Relaxed structures: amorphous Ge18Ga16Te35S31

A learned potential made each cell by melting and quenching, and DFT then relaxed it at 0 K.

A cell of the glass, with its volume free (16 Ga, 18 Ge, 31 S and 35 Te atoms), relaxed in r2SCAN+rVV10:
100
Lattice="14.2664 0 0 0 14.2664 0 0 0 14.2664" pbc="T T T"
Ge 7.108 1.012 0.241
S 4.856 9.507 0.247
S 2.236 0.827 0.526
Ge 7.034 6.454 0.488
S 8.136 4.575 0.706
Ga 0.046 1.442 0.943
Ga 2.629 3.085 0.951
Ga 13.641 12.148 1.173
S 11.444 3.717 1.336
Te 1.79 11.239 1.308
Te 5.344 13.2 1.259
S 8.252 10.878 1.499
Ge 13.257 4.841 1.739
S 2.535 6.677 1.904
Te 10.562 7.605 1.923
Ge 0.591 8.127 2.105
S 12.12 10.756 2.058
S 0.587 3.302 2.249
Ga 9.8 5.079 2.195
Ga 3.745 0.74 2.342
S 4.404 2.943 2.283
S 13.259 14.223 2.282
S 6.729 7.367 2.564
Te 8.473 0.983 2.667
Ge 4.441 8.377 2.734
Ga 8.475 8.973 2.795
Ge 7.289 12.605 3.1
S 13.614 6.277 3.435
Ge 2.262 11.275 4.002
Ga 12.408 11.221 4.208
Ga 0.258 0.018 4.254
S 2.556 0.526 4.336
Ga 11.686 7.471 4.278
Te 9.633 4.029 4.615
Te 6.603 0.972 4.731
Te 1.074 8.842 4.662
Ge 2.369 3.01 4.767
S 4.366 6.63 4.826
Te 5.923 10.232 4.929
S 0.212 12.089 4.945
Te 10.968 13.391 4.938
Ge 6.489 3.752 5.029
Te 8.75 9.829 5.191
S 11.713 9.445 5.461
Te 13.116 1.31 5.99
Ga 2.414 7.014 6.017
S 4.237 3.558 6.076
Te 10.547 6.095 6.173
Ge 5.358 8.056 6.303
Te 0.46 5.408 6.764
S 7.203 7.179 7.123
Te 1.051 2.729 7.239
Te 2.887 12.718 7.294
S 7.095 3.483 7.383
Te 10.465 12.518 7.528
Te 8.997 0.595 7.623
Ge 5.187 2.078 7.565
Te 5.525 13.336 7.817
Te 3.399 8.573 7.935
Ga 6.45 5.5 8.471
Te 6.77 10.913 8.471
Te 11.207 3.417 8.588
Te 12.905 7.596 9.036
Te 3.946 5.71 9.213
Te 13.852 11.587 9.529
Ge 1.992 12.446 9.702
Te 3.936 3.008 9.841
Te 7.788 0.764 10.118
Te 12.145 1.334 10.084
Ge 12.46 5.222 10.065
S 9.332 9.05 10.334
S 0.203 4.416 10.608
Te 7.905 5.079 10.623
Ge 5.875 10.648 10.833
S 5.755 8.366 10.934
S 10.505 12.348 10.86
Ge 11.286 8.198 10.988
Ge 10.072 0.214 11.29
Te 1.852 0.275 11.262
Ga 7.918 7.56 11.28
Te 3.42 11.153 11.539
Te 4.503 14.066 12.009
Te 2.051 7.899 12.136
Te 5.582 2.44 12.205
Te 11.005 5.875 12.15
Ge 14.174 10.904 12.171
S 7.181 11.546 12.39
S 12.207 9.526 12.576
Ga 0.132 3.898 12.784
Ga 4.495 7.921 12.899
Ge 10.771 11.61 13.108
S 2.44 4.138 13.245
S 13.378 1.992 13.28
S 12.978 12.709 13.291
S 8.238 8.035 13.601
S 5.221 5.895 13.676
Te 9.684 0.365 13.897
Ga 1.89 6.268 14.048
S 13.816 5.853 14.07
Ga 6.988 10.041 14.054

A cell of the glass, with its volume free (16 Ga, 18 Ge, 31 S and 35 Te atoms), relaxed in r2SCAN+rVV10:
100
Lattice="14.2648 0 0 0 14.2648 0 0 0 14.2648" pbc="T T T"
S 5.846 10.116 0.183
Te 13.679 2.381 0.532
Ge 0.829 4.546 0.512
Te 7.227 4.659 0.969
S 3.417 12.382 1.059
Te 13.813 6.724 1.214
Te 9.536 12.472 1.311
Ge 9.956 9.88 1.434
Te 13.652 10.628 1.565
Ge 4.331 10.398 1.782
Te 3.031 5.064 1.853
Te 8.082 8.115 2.025
S 2.705 8.926 1.979
Te 6.159 2.234 2.649
S 2.362 1.033 2.662
Ge 0.239 1.679 2.881
Ga 3.506 2.896 3.146
Ge 8.914 4.377 3.113
Te 10.421 2.216 3.262
Te 10.08 6.697 3.342
Ga 1.275 10.143 3.309
Te 13.054 13.875 3.339
Te 11.571 9.817 3.488
Te 5.707 10.575 4.006
S 2.181 12.135 4.071
S 0.024 3.325 4.365
Te 6.714 4.073 4.654
Te 0.711 6.383 4.719
Te 4.704 7.927 4.846
Te 5.078 14.233 4.918
Ga 12.155 2.948 5.146
Ga 0.418 13.16 5.264
Te 0.778 9.041 5.682
Ge 3.905 11.819 5.697
Te 3.674 3.215 5.809
Te 8.632 9.386 5.93
Te 9.182 13.515 5.91
Ge 12.604 7.752 6.063
S 11.354 4.807 6.188
Te 2.935 5.81 6.375
S 1.505 0.451 6.49
S 13.69 11.613 6.599
S 12.111 1.224 6.668
Ge 6.766 13.942 6.87
Ge 10.866 9.623 7.322
Te 9.037 2.665 7.457
Te 4.698 8.819 7.478
Ge 14.053 1.241 7.707
Te 7.658 5.783 7.755
Ge 7.275 8.387 7.875
Ga 12.576 4.913 8.066
S 13.569 7.072 8.154
Te 10.36 12.483 8.174
Te 6.534 1.876 8.269
S 6.255 12.271 8.254
Te 0.437 3.564 8.62
Ga 0.071 12.161 8.676
S 10.295 8.457 9.187
S 2.345 11.564 9.217
Te 3.355 1.03 9.369
S 13.828 14.181 9.493
Ga 8.108 12.338 9.581
S 11.024 5.062 9.829
Ga 9.796 3.122 9.907
Ga 12.412 8.139 9.85
Ga 7.072 5.664 10.296
S 2.007 7.775 10.334
Ge 7.353 9.038 10.293
S 5.13 9.483 10.352
S 4.763 5.441 10.45
Te 13.272 10.556 10.588
S 8.101 0.128 10.816
Ga 1.55 9.973 10.755
Ge 2.834 13.2 10.795
S 11.205 1.713 11.019
Ga 4.211 7.578 11.047
S 7.936 3.691 11.208
S 8.274 10.83 11.227
S 4.897 12.503 11.523
Ge 12.52 4.43 11.577
S 7.813 7.329 11.633
Te 4.401 2.065 11.683
S 13.109 6.877 11.671
Ga 6.12 0.198 12.071
Ge 9.82 0.553 12.323
Te 1.68 4.612 12.294
Te 1.088 13.731 12.633
S 2.579 10.185 12.747
Ge 1.616 7.433 12.832
Ge 4.357 4.976 12.933
Ga 8.896 3.885 13.309
S 4.082 7.302 13.319
Te 10.801 9.216 13.362
S 11.004 4.787 13.504
Te 11.219 12.937 13.459
Ga 11.892 6.944 13.705
Ga 5.209 12.217 13.834
S 9.021 1.736 13.998
Ge 1.471 11.589 14.142
S 6.471 14.005 14.235

A cell of the glass, with its volume free (16 Ga, 18 Ge, 31 S and 35 Te atoms), relaxed in r2SCAN+rVV10:
100
Lattice="14.2382 0 0 0 14.2382 0 0 0 14.2382" pbc="T T T"
Te 9.521 8.34 0.081
Ga 3.424 2.455 0.263
S 3.02 4.671 0.301
Te 8.051 0.059 0.43
Te 9.846 11.096 0.385
Ge 7.114 2.483 0.462
Ge 4.65 9.646 0.545
Te 3.888 12.254 0.536
Ga 13.636 2.416 0.638
Te 13.079 7.605 1.054
Te 1.513 0.963 1.224
Te 11.615 0.986 1.473
Te 8.73 4.158 1.544
S 5.227 2.086 1.782
Ga 1.731 4.829 2.135
S 13.841 4.014 2.291
Te 5.253 6.341 2.333
Te 1.34 7.527 2.335
Ge 11.955 5.543 2.553
Ge 2.262 11.991 2.655
Ga 5.077 3.915 3.231
Te 6.621 11.533 3.236
Te 12.55 9.853 3.339
S 8.715 0.589 3.622
Te 12.873 0.18 3.795
Ga 8.538 2.891 3.813
Te 9.176 8.01 3.879
S 2.854 3.911 3.997
Te 4.105 10.514 4.065
Ge 6.315 14.214 4.306
Ge 13.908 7.889 4.424
Te 6.434 7.428 4.572
S 12.717 6.079 4.7
Te 3.201 13.685 4.653
S 6.483 3.189 4.895
S 10.047 11.904 4.869
Ga 10.509 14.193 4.874
S 10.427 3.556 4.951
Ge 2.273 1.91 5.207
Ge 1.4 10.534 5.61
Ga 7.841 11.447 5.612
Ge 11.948 10.815 5.682
Te 14.04 2.262 6.14
Ge 7.61 5.169 6.206
S 0.635 8.445 6.339
Ga 9.517 8.433 6.402
S 6.926 13.319 6.543
Te 13.83 12.397 6.673
Te 3.757 6.581 6.828
Ge 10.215 2.833 7.015
S 7.556 9.633 7.002
S 10.546 0.566 7.113
Te 3.663 2.784 7.331
S 11.38 9.405 7.268
Te 3.277 10.765 7.584
S 9.565 6.512 7.657
Ge 12.107 6.465 7.889
S 8.268 3.188 8.019
Ge 1.184 3.084 8.209
Te 5.904 5.551 8.218
Ge 8.539 13.98 8.267
S 11.664 3.716 8.482
Te 2.868 0.022 8.644
Ga 3.279 8.336 8.626
S 0.587 5.192 8.651
S 9.714 12.066 8.707
Ga 8.012 10.611 9.088
Ge 1.993 11.992 9.519
Te 13.602 11.451 9.632
S 6.184 11.841 9.634
Ge 12.907 0.037 9.854
Ga 9.795 3.595 9.899
Ga 9.761 7.004 9.932
S 1.343 8.155 9.925
S 11.962 7.391 9.961
S 5.037 8.362 10.106
Ge 7.564 1.283 10.304
Te 1.098 1.424 10.368
S 8.432 8.807 10.484
Ge 1.41 5.908 10.613
S 9.751 1.584 10.92
S 3.487 5.218 10.896
Ga 5.107 10.44 11.004
S 9.136 5.255 11.199
S 2.973 11.256 11.461
Ga 4.432 7.014 11.934
Ga 1.707 9.344 11.91
Te 9.569 12.006 12.053
Te 7.097 13.442 12.198
Te 4.329 1.356 12.312
Te 6.304 3.25 12.313
Te 13.214 3.145 12.388
Te 13.643 10.442 12.453
Te 12.513 14.182 12.534
Te 14.071 5.884 12.636
Ga 7.538 8.416 12.637
S 6.333 6.568 13.004
S 6.194 10.263 13.024
S 3.011 8.203 13.373
Te 0.609 13.014 13.608

A cell of the glass, with its volume free (16 Ga, 18 Ge, 31 S and 35 Te atoms), relaxed in r2SCAN+rVV10:
100
Lattice="14.1573 0 0 0 14.1573 0 0 0 14.1573" pbc="T T T"
Ge 4.54 1.638 0.485
S 2.967 0.128 0.561
Te 9.887 12.952 0.585
Ge 7.859 3.032 0.675
Te 6.98 5.405 0.683
Te 12.264 9.132 0.865
Ge 4.318 10.778 1.029
Te 13.375 2.467 1.155
Te 6.383 12.29 1.411
Ga 11.615 11.439 1.851
Ge 12.363 4.744 1.979
Te 5.117 8.421 2.011
Ge 2.622 5.782 2.134
S 2.444 11.362 2.062
Te 9.436 7.957 2.335
S 13.798 6.393 2.416
Te 1.668 3.167 2.66
Te 13.627 12.909 2.656
Ge 5.251 2.203 2.799
S 7.547 1.973 2.887
Te 11.884 0.661 3.639
S 10.881 4.513 3.654
Te 4.374 4.42 3.841
Ga 6.1 12.847 3.886
Ge 10.622 6.674 4.262
Ge 6.045 9.278 4.288
Ga 2.695 11.315 4.292
S 4.733 0.625 4.436
S 7.661 4.984 4.378
Ge 8.612 9.391 4.449
Te 10.989 10.627 4.447
Ge 14.107 5.933 4.584
S 8.112 13.299 4.73
Te 2.261 7.1 4.787
Ge 7.674 2.883 5.148
Te 0.304 3.392 5.059
S 4.944 11.17 5.058
Te 0.943 9.607 5.163
Te 1.822 13.611 5.42
S 12.434 7.088 5.542
Ge 11.511 13.01 5.55
S 9.748 2.518 5.823
S 5.567 7.826 5.901
S 9.295 7.701 5.978
Ga 7.339 6.418 6.075
Ge 5.75 1.628 6.397
Te 13.865 12.313 6.659
Ga 8.006 12.595 6.856
S 7.655 10.415 7.201
Te 3.705 2.902 7.378
S 10.241 13.247 7.52
Te 12.773 2.03 7.677
Ga 10.174 1.455 7.794
S 0.102 5.535 7.902
S 7.17 5.166 7.987
Te 13.023 9.062 7.961
S 3.735 6.562 8.146
Ge 3.425 13.33 8.177
S 10.861 5.608 8.319
Te 6.315 14.017 8.28
Te 3.528 10.621 8.518
Ge 12.7 4.289 8.884
Ga 6.056 10.335 8.874
Ga 1.892 5.908 9.223
Ga 5.523 6.091 9.392
Ga 11.388 7.642 9.374
Ga 8.994 4.76 9.458
S 9.638 9.056 9.573
Te 9.014 2.227 9.941
Ga 3.937 2.95 10.026
S 6.19 8.213 10.149
Te 12.976 10.809 10.126
Te 1.151 12.512 10.184
S 6.847 11.922 10.335
S 1.619 7.796 10.625
Te 13.473 0.344 10.81
S 2.095 4.225 10.756
S 5.71 4.247 10.87
Te 3.584 0.426 10.98
S 12.601 3.728 11.004
Ge 8.298 8.064 11.004
S 8.714 5.913 11.406
S 12.082 7.507 11.584
Ga 13.981 8.84 11.643
Ga 2.177 6.194 12.211
Ge 5.576 12.598 12.154
Ga 12.902 5.505 12.33
Te 9.917 11.415 12.5
Te 3.892 10.563 12.626
S 4.121 6.903 13.028
Ge 1.597 1.227 13.11
Ga 5.133 4.91 13.074
Te 6.749 1.258 13.317
Te 8.117 9.377 13.257
Te 13.654 13.687 13.491
S 0.544 5.638 13.617
Te 10.27 2.709 13.924
S 3.546 3.502 13.943
Te 0.591 9.719 13.911
Te 10.832 5.422 14.096

A cell of the glass, with its volume free (16 Ga, 18 Ge, 31 S and 35 Te atoms), relaxed in r2SCAN+rVV10:
100
Lattice="14.2197 0 0 0 14.2197 0 0 0 14.2197" pbc="T T T"
S 12.073 3.168 0.435
S 10.843 6.997 0.455
Te 9.93 14.174 0.585
Ge 7.456 9.036 0.705
S 10.824 10.689 0.663
Te 14.195 12.813 0.655
Te 6.772 6.549 0.827
S 1.882 9.327 1.005
Te 3.751 0.613 1.229
Ga 12.901 7.236 1.351
Te 5.377 10.225 1.723
Te 1.383 3.175 1.856
Ga 12.569 11.144 1.978
Ge 9.384 9.758 2.102
Te 2.331 12.772 2.283
Ga 12.995 3.609 2.39
Ga 10.451 6.117 2.477
S 13.511 9.148 2.675
S 9.141 4.445 3.09
Te 2.472 6.861 3.107
Te 9.862 0.799 3.2
S 12.7 5.776 3.185
S 8.523 11.318 3.452
Ge 7.05 1.819 3.601
S 10.03 8.145 3.686
S 12.245 12.643 3.689
Te 5.07 3.982 3.867
Ge 2.481 4.435 3.88
Te 12.19 1.968 4.229
Te 6.473 7.918 4.41
Ga 12.163 8.689 4.522
Te 5.826 13.637 4.578
Ga 10.235 11.964 4.741
Te 1.562 1.046 4.92
Te 2.634 10.159 5.044
Ge 3.939 7.875 5.069
Ga 8.991 4.511 5.341
Ge 13.576 11.608 5.423
S 7.808 2.504 5.785
Te 1.136 3.61 5.932
S 11.543 10.425 5.893
Ga 3.841 0.346 6.069
Ge 7.743 6.496 6.226
Te 13.549 7.294 6.221
Ga 5.824 3.602 6.351
S 9.448 13.287 6.423
Ge 7.283 12.858 6.711
Ge 1.358 8.789 6.883
Te 11.134 4.204 6.983
S 6.619 10.729 7.004
Te 13.112 13.714 7.115
Te 9.751 7.934 7.239
S 4.212 2.281 7.349
Te 3.198 6.994 7.439
S 3.252 12.901 7.529
Te 6.205 5.505 8.05
Ge 1.463 0.242 8.411
S 6.797 14.169 8.429
Te 10.468 1.977 8.594
S 0.056 3.001 9.008
S 12.443 10.111 8.995
Te 10.572 6.102 9.156
Te 1.977 10.28 9.163
Ge 6.908 10.512 9.245
Ga 4.851 13.255 9.207
Ge 12.562 12.286 9.253
Ga 10.266 9.633 9.413
Ge 4.402 2.387 9.647
S 6.869 8.345 9.718
S 8.912 11.387 9.712
Te 0.307 6.659 9.805
S 3.455 4.347 10.002
Ga 12.377 2.72 10.221
Ga 1.212 4.293 10.442
S 3.583 0.54 10.508
S 5.321 11.454 10.459
Te 0.67 12.669 10.463
Te 6.844 2.663 10.579
Te 10.861 13.479 10.893
S 10.425 8.184 11.119
Ge 1.369 8.578 11.144
S 11.645 4.476 11.465
Ga 8.2 8.235 11.583
Ge 5.748 5.024 11.709
Te 13.017 0.702 11.856
Te 3.658 7.739 12.208
S 13.935 9.583 12.264
S 0.974 3.538 12.604
Te 8.203 5.84 12.771
S 3.055 11.481 12.831
S 7.657 9.963 12.947
Ge 6.584 1.725 13.163
Ga 13.104 4.515 13.19
Te 9.164 2.179 13.413
Ga 1.053 10.747 13.637
S 0.007 6.425 13.902
Te 5.007 3.625 13.991
Ge 3.703 9.682 14.002
Ge 2.086 5.109 14.132
Te 5.955 13.628 14.148

A cell of the glass, with its volume free (16 Ga, 18 Ge, 31 S and 35 Te atoms), relaxed in r2SCAN+rVV10:
100
Lattice="14.2175 0 0 0 14.2175 0 0 0 14.2175" pbc="T T T"
Te 10.255 8.76 0.051
Te 7.25 2.383 0.432
S 10.686 0.533 0.628
Te 13.842 9.568 0.784
Ga 12.824 1.402 0.912
Te 4.658 5.32 1.012
Ge 12.446 7.255 1.18
S 13.744 13.518 1.473
Te 2.119 8.472 1.552
Ga 11.494 12.769 1.668
S 7.743 13.03 1.789
Ga 8.798 0.923 1.908
Ga 1.164 3.125 2.22
Te 10.602 4.765 2.272
Te 8.098 6.198 2.297
Te 5.351 7.656 2.28
Ge 5.535 13.447 2.263
Ge 0.474 6.639 2.495
S 13.176 2.875 2.554
Ge 9.401 8.428 2.551
Te 4.356 11.207 2.715
S 2.243 1.224 3.073
S 7.756 9.77 3.084
S 1.982 4.98 3.429
Ga 8.64 11.767 3.54
Ga 0.428 13.958 3.589
S 11.252 8.724 3.764
S 10.777 12.357 3.753
S 5.576 0.807 3.947
Te 7.709 3.609 4.277
Te 9.427 1.257 4.485
Ga 3.616 1.967 4.75
S 0.007 7.33 4.78
Te 1.267 11.807 4.765
S 13.081 0.421 5.051
Ge 5.213 11.184 5.207
Te 4.838 4.241 5.285
Ga 11.934 7.174 5.258
Ga 0.971 5.412 5.502
S 7.418 12.136 5.542
Ga 7.159 0.235 5.565
S 11.192 4.964 5.565
Te 4.926 8.691 5.911
S 8.601 7.428 5.974
S 14.001 3.496 6.102
Ga 8.887 5.177 6.08
Ge 13.677 12.912 6.323
S 11.958 11.626 6.906
S 2.907 1.625 6.974
Te 3.699 12.403 6.967
S 2.246 5.413 7.373
S 12.068 8.003 7.399
S 0.975 9.628 7.41
Ga 5.073 2.678 7.484
Ga 12.1 3.952 7.51
S 6.638 1.078 7.56
Ge 1.487 3.333 7.611
Ge 9.843 7.792 7.782
S 11.499 1.749 7.902
S 8.588 4.265 8.12
Ga 13.115 10.139 8.147
S 0.515 13.592 8.156
Ge 4.582 9.347 8.442
Te 5.674 11.698 8.874
Ga 13.463 1.008 9.011
Te 9.149 9.911 9.032
Ge 9.836 5.78 9.17
Te 5.901 7.165 9.309
Ge 2.175 9.52 9.274
Te 9.058 13.431 9.294
S 4.909 3.787 9.411
S 0.548 2.875 9.533
S 11.925 5.036 9.477
Ga 10.305 1.369 9.956
S 2.078 11.522 10.346
Ge 7.892 8.31 10.64
Te 12.664 10.143 10.724
Te 3.119 0.574 10.891
Te 0.685 7.981 10.964
S 9.129 2.868 11.133
Te 12.277 0.089 11.215
Te 2.417 5.678 11.191
S 9.097 6.472 11.18
Ge 4.767 2.749 11.481
Ge 4.123 12.168 11.509
Ge 4.649 6.762 11.699
Te 7.784 13.376 11.729
Ge 7.294 1.786 11.928
Ge 0.747 10.532 12.237
Te 4.342 9.2 12.571
Te 13.72 2.088 12.716
Te 7.079 9.31 12.938
Te 6.393 5.358 13.072
Te 13.063 5.762 13.283
Ge 1.877 0.751 13.364
Te 10.639 4.494 13.763
Te 10.636 11.456 13.805
Te 1.999 3.495 14.034
Te 2.804 12.198 14.08
Te 4.808 0.12 14.178
